Relaxed structures from a DFT study of CH3CH2CH2 adsorbed on Al-terminated RuAl(100)

They can include metastable forms and reference structures, such as a clean host or a free molecule. Learned potentials proposed many of the starting structures, and made any amorphous part.

A slab (Al48C3H7Ru36), relaxed in rev-vdW-DF2 with the first 48 atoms held:
94
Lattice="10.7907 0 0 -4.1503 9.9606 0 0 0 27.5" pbc="T T F"
Al 0 0 6
Al 4.15 0.83 6
Al 8.3 1.66 6
Al 1.66 2.49 6
Al 5.81 3.32 6
Al -0.83 4.15 6
Al 3.32 4.98 6
Al 7.471 5.81 6
Al 0.83 6.64 6
Al 4.98 7.471 6
Al -1.66 8.3 6
Al 2.49 9.131 6
Ru 2.075 0.415 7.496
Ru 6.225 1.245 7.496
Ru -0.415 2.075 7.496
Ru 3.735 2.905 7.496
Ru 7.886 3.735 7.496
Ru 1.245 4.565 7.496
Ru 5.395 5.395 7.496
Ru -1.245 6.225 7.496
Ru 2.905 7.056 7.496
Ru 7.055 7.886 7.496
Ru 0.415 8.716 7.496
Ru 4.565 9.546 7.496
Al 0 0 8.993
Al 4.15 0.83 8.993
Al 8.3 1.66 8.993
Al 1.66 2.49 8.993
Al 5.81 3.32 8.993
Al -0.83 4.15 8.993
Al 3.32 4.98 8.993
Al 7.471 5.81 8.993
Al 0.83 6.64 8.993
Al 4.98 7.471 8.993
Al -1.66 8.3 8.993
Al 2.49 9.131 8.993
Ru 2.075 0.415 10.489
Ru 6.225 1.245 10.489
Ru -0.415 2.075 10.489
Ru 3.735 2.905 10.489
Ru 7.886 3.735 10.489
Ru 1.245 4.565 10.489
Ru 5.395 5.395 10.489
Ru -1.245 6.225 10.489
Ru 2.905 7.056 10.489
Ru 7.055 7.886 10.489
Ru 0.415 8.716 10.489
Ru 4.565 9.546 10.489
Al 0.011 0.004 11.973
Al 4.15 0.829 11.992
Al 8.291 1.657 11.973
Al 1.659 2.49 11.973
Al 5.807 3.316 11.972
Al -0.829 4.149 11.967
Al 3.321 4.97 11.973
Al 7.47 5.81 11.966
Al 0.83 6.652 11.973
Al 4.979 7.47 11.967
Al -1.657 8.306 11.972
Al 2.49 9.13 11.973
Ru 2.099 0.422 13.539
Ru 6.203 1.24 13.536
Ru -0.424 2.076 13.53
Ru 3.738 2.88 13.536
Ru 7.885 3.737 13.524
Ru 1.24 4.574 13.527
Ru 5.397 5.395 13.525
Ru -1.247 6.225 13.522
Ru 2.909 7.047 13.529
Ru 7.056 7.884 13.523
Ru 0.411 8.74 13.54
Ru 4.576 9.544 13.527
Al 0.026 0.005 14.788
Al 8.273 1.654 14.788
Al 1.661 2.492 14.787
Al 5.807 3.315 14.795
Al -0.832 4.151 14.796
Al 3.325 4.952 14.784
Al 7.47 5.81 14.795
Al 0.825 6.666 14.788
Al 4.982 7.468 14.795
Al -1.656 8.305 14.789
Al 2.493 9.133 14.783
Al 4.154 0.831 15.093
C 4.278 0.886 17.112
H 5.52 2.668 17.179
H 5.045 0.143 17.414
H 3.816 2.961 17.529
H 3.329 0.528 17.555
C 4.635 2.241 17.717
C 4.968 2.219 19.209
H 5.821 1.552 19.407
H 5.222 3.22 19.591
H 4.112 1.84 19.789

A slab (Al48C3H7Ru36), relaxed in rev-vdW-DF2 with the first 48 atoms held:
94
Lattice="10.7907 0 0 -4.1503 9.9606 0 0 0 27.5" pbc="T T F"
Al 0 0 6
Al 4.15 0.83 6
Al 8.3 1.66 6
Al 1.66 2.49 6
Al 5.81 3.32 6
Al -0.83 4.15 6
Al 3.32 4.98 6
Al 7.471 5.81 6
Al 0.83 6.64 6
Al 4.98 7.471 6
Al -1.66 8.3 6
Al 2.49 9.131 6
Ru 2.075 0.415 7.496
Ru 6.225 1.245 7.496
Ru -0.415 2.075 7.496
Ru 3.735 2.905 7.496
Ru 7.886 3.735 7.496
Ru 1.245 4.565 7.496
Ru 5.395 5.395 7.496
Ru -1.245 6.225 7.496
Ru 2.905 7.056 7.496
Ru 7.055 7.886 7.496
Ru 0.415 8.716 7.496
Ru 4.565 9.546 7.496
Al 0 0 8.993
Al 4.15 0.83 8.993
Al 8.3 1.66 8.993
Al 1.66 2.49 8.993
Al 5.81 3.32 8.993
Al -0.83 4.15 8.993
Al 3.32 4.98 8.993
Al 7.471 5.81 8.993
Al 0.83 6.64 8.993
Al 4.98 7.471 8.993
Al -1.66 8.3 8.993
Al 2.49 9.131 8.993
Ru 2.075 0.415 10.489
Ru 6.225 1.245 10.489
Ru -0.415 2.075 10.489
Ru 3.735 2.905 10.489
Ru 7.886 3.735 10.489
Ru 1.245 4.565 10.489
Ru 5.395 5.395 10.489
Ru -1.245 6.225 10.489
Ru 2.905 7.056 10.489
Ru 7.055 7.886 10.489
Ru 0.415 8.716 10.489
Ru 4.565 9.546 10.489
Al 4.141 0.827 11.972
Al 8.3 1.66 11.973
Al 1.657 2.486 11.972
Al 5.811 3.319 11.967
Al -0.829 4.14 11.973
Al 3.32 4.98 11.966
Al 7.47 5.822 11.973
Al 0.829 6.64 11.967
Al 4.983 7.476 11.972
Al -1.66 8.3 11.973
Al 2.501 9.135 11.973
Al -4.15 9.96 11.992
Ru 2.053 0.41 13.535
Ru 6.216 1.246 13.53
Ru -0.412 2.05 13.536
Ru 3.735 2.907 13.524
Ru 7.88 3.744 13.527
Ru 1.247 4.564 13.526
Ru 5.394 5.395 13.522
Ru -1.241 6.217 13.529
Ru 2.905 7.054 13.523
Ru 7.052 7.91 13.54
Ru 0.426 8.714 13.527
Ru 4.589 9.553 13.539
Al 4.123 0.824 14.788
Al 8.302 1.663 14.787
Al 1.657 2.485 14.795
Al 5.808 3.321 14.796
Al -0.826 4.122 14.784
Al 3.32 4.98 14.795
Al 7.465 5.836 14.788
Al 0.832 6.638 14.795
Al 4.984 7.475 14.79
Al -1.657 8.303 14.783
Al 2.516 9.136 14.788
Al 0.004 0.001 15.092
C 0.135 0.06 17.11
H 1.382 1.84 17.164
H -3.25 9.275 17.41
H -0.318 2.136 17.533
H 5.827 9.668 17.559
C 0.501 1.414 17.712
C 0.852 1.392 19.2
H 1.707 0.724 19.387
H 1.111 2.393 19.578
H 0.002 1.014 19.79

A slab (Al48C3H7Ru36), relaxed in rev-vdW-DF2 with the first 48 atoms held:
94
Lattice="10.7907 0 0 -4.1503 9.9606 0 0 0 27.5" pbc="T T F"
Al 0 0 6
Al 4.15 0.83 6
Al 8.3 1.66 6
Al 1.66 2.49 6
Al 5.81 3.32 6
Al -0.83 4.15 6
Al 3.32 4.98 6
Al 7.471 5.81 6
Al 0.83 6.64 6
Al 4.98 7.471 6
Al -1.66 8.3 6
Al 2.49 9.131 6
Ru 2.075 0.415 7.496
Ru 6.225 1.245 7.496
Ru -0.415 2.075 7.496
Ru 3.735 2.905 7.496
Ru 7.886 3.735 7.496
Ru 1.245 4.565 7.496
Ru 5.395 5.395 7.496
Ru -1.245 6.225 7.496
Ru 2.905 7.056 7.496
Ru 7.055 7.886 7.496
Ru 0.415 8.716 7.496
Ru 4.565 9.546 7.496
Al 0 0 8.993
Al 4.15 0.83 8.993
Al 8.3 1.66 8.993
Al 1.66 2.49 8.993
Al 5.81 3.32 8.993
Al -0.83 4.15 8.993
Al 3.32 4.98 8.993
Al 7.471 5.81 8.993
Al 0.83 6.64 8.993
Al 4.98 7.471 8.993
Al -1.66 8.3 8.993
Al 2.49 9.131 8.993
Ru 2.075 0.415 10.489
Ru 6.225 1.245 10.489
Ru -0.415 2.075 10.489
Ru 3.735 2.905 10.489
Ru 7.886 3.735 10.489
Ru 1.245 4.565 10.489
Ru 5.395 5.395 10.489
Ru -1.245 6.225 10.489
Ru 2.905 7.056 10.489
Ru 7.055 7.886 10.489
Ru 0.415 8.716 10.489
Ru 4.565 9.546 10.489
Al 0 0 11.966
Al 4.15 0.841 11.973
Al 8.299 1.66 11.967
Al 1.664 2.495 11.972
Al 5.811 3.319 11.973
Al -0.819 4.154 11.973
Al 3.319 4.98 11.992
Al 7.461 5.807 11.972
Al 0.83 6.64 11.973
Al 4.978 7.466 11.972
Al -1.66 8.299 11.967
Al 2.49 9.121 11.973
Ru 2.074 0.415 13.523
Ru 6.23 1.237 13.53
Ru -0.415 2.073 13.522
Ru 3.733 2.93 13.539
Ru 7.896 3.733 13.527
Ru 1.269 4.571 13.541
Ru 5.371 5.389 13.535
Ru -1.254 6.226 13.529
Ru 2.909 7.033 13.536
Ru 7.054 7.887 13.525
Ru 0.41 8.725 13.527
Ru 4.567 9.546 13.524
Al 0 0 14.795
Al 4.146 0.856 14.788
Al 8.302 1.658 14.796
Al 1.663 2.495 14.79
Al 5.812 3.322 14.786
Al -0.805 4.155 14.788
Al 7.443 5.804 14.784
Al 0.831 6.644 14.783
Al 4.977 7.465 14.795
Al -1.663 8.301 14.795
Al 2.495 9.103 14.788
Al 3.32 4.984 15.092
C 3.33 5.122 17.111
H 4.502 6.952 17.172
H 2.351 5.546 17.416
H 5.425 5.49 17.524
H 3.365 4.108 17.555
C 4.446 5.971 17.712
C 4.302 6.274 19.205
H 3.359 6.807 19.403
H 5.131 6.893 19.583
H 4.282 5.34 19.787

A slab (Al48C3H7Ru36), relaxed in rev-vdW-DF2 with the first 48 atoms held:
94
Lattice="10.7907 0 0 -4.1503 9.9606 0 0 0 27.5" pbc="T T F"
Al 0 0 6
Al 4.15 0.83 6
Al 8.3 1.66 6
Al 1.66 2.49 6
Al 5.81 3.32 6
Al -0.83 4.15 6
Al 3.32 4.98 6
Al 7.471 5.81 6
Al 0.83 6.64 6
Al 4.98 7.471 6
Al -1.66 8.3 6
Al 2.49 9.131 6
Ru 2.075 0.415 7.496
Ru 6.225 1.245 7.496
Ru -0.415 2.075 7.496
Ru 3.735 2.905 7.496
Ru 7.886 3.735 7.496
Ru 1.245 4.565 7.496
Ru 5.395 5.395 7.496
Ru -1.245 6.225 7.496
Ru 2.905 7.056 7.496
Ru 7.055 7.886 7.496
Ru 0.415 8.716 7.496
Ru 4.565 9.546 7.496
Al 0 0 8.993
Al 4.15 0.83 8.993
Al 8.3 1.66 8.993
Al 1.66 2.49 8.993
Al 5.81 3.32 8.993
Al -0.83 4.15 8.993
Al 3.32 4.98 8.993
Al 7.471 5.81 8.993
Al 0.83 6.64 8.993
Al 4.98 7.471 8.993
Al -1.66 8.3 8.993
Al 2.49 9.131 8.993
Ru 2.075 0.415 10.489
Ru 6.225 1.245 10.489
Ru -0.415 2.075 10.489
Ru 3.735 2.905 10.489
Ru 7.886 3.735 10.489
Ru 1.245 4.565 10.489
Ru 5.395 5.395 10.489
Ru -1.245 6.225 10.489
Ru 2.905 7.056 10.489
Ru 7.055 7.886 10.489
Ru 0.415 8.716 10.489
Ru 4.565 9.546 10.489
Al 0.004 0.005 11.972
Al 4.15 0.83 11.972
Al 8.311 1.664 11.973
Al 1.66 2.49 11.992
Al 5.8 3.317 11.972
Al -0.829 4.15 11.972
Al 3.317 4.976 11.973
Al 7.471 5.81 11.967
Al 0.831 6.63 11.973
Al 4.98 7.47 11.966
Al -1.661 8.312 11.973
Al 2.489 9.13 11.967
Ru 2.072 0.439 13.538
Ru 6.235 1.243 13.527
Ru -0.39 2.081 13.542
Ru 3.71 2.9 13.539
Ru 7.878 3.736 13.527
Ru 1.249 4.541 13.536
Ru 5.394 5.398 13.524
Ru -1.25 6.235 13.528
Ru 2.907 7.055 13.526
Ru 7.053 7.885 13.523
Ru 0.419 8.707 13.529
Ru 4.566 9.543 13.521
Al 0.003 0.005 14.79
Al 4.151 0.83 14.781
Al 8.325 1.665 14.788
Al 5.786 3.316 14.78
Al -0.829 4.154 14.781
Al 3.317 4.975 14.8
Al 7.467 5.811 14.795
Al 0.836 6.612 14.788
Al 4.98 7.471 14.795
Al -1.665 8.327 14.788
Al 2.492 9.13 14.796
Al 1.666 2.491 15.098
C 1.604 2.655 17.123
H 2.952 4.383 17.093
H 4.362 2.263 17.285
H 0.596 3.051 17.348
H 1.632 1.649 17.584
C 2.667 3.54 17.781
C 3.937 2.785 18.161
H 4.715 3.451 18.563
H 2.277 4.058 18.676
H 3.717 2.018 18.92
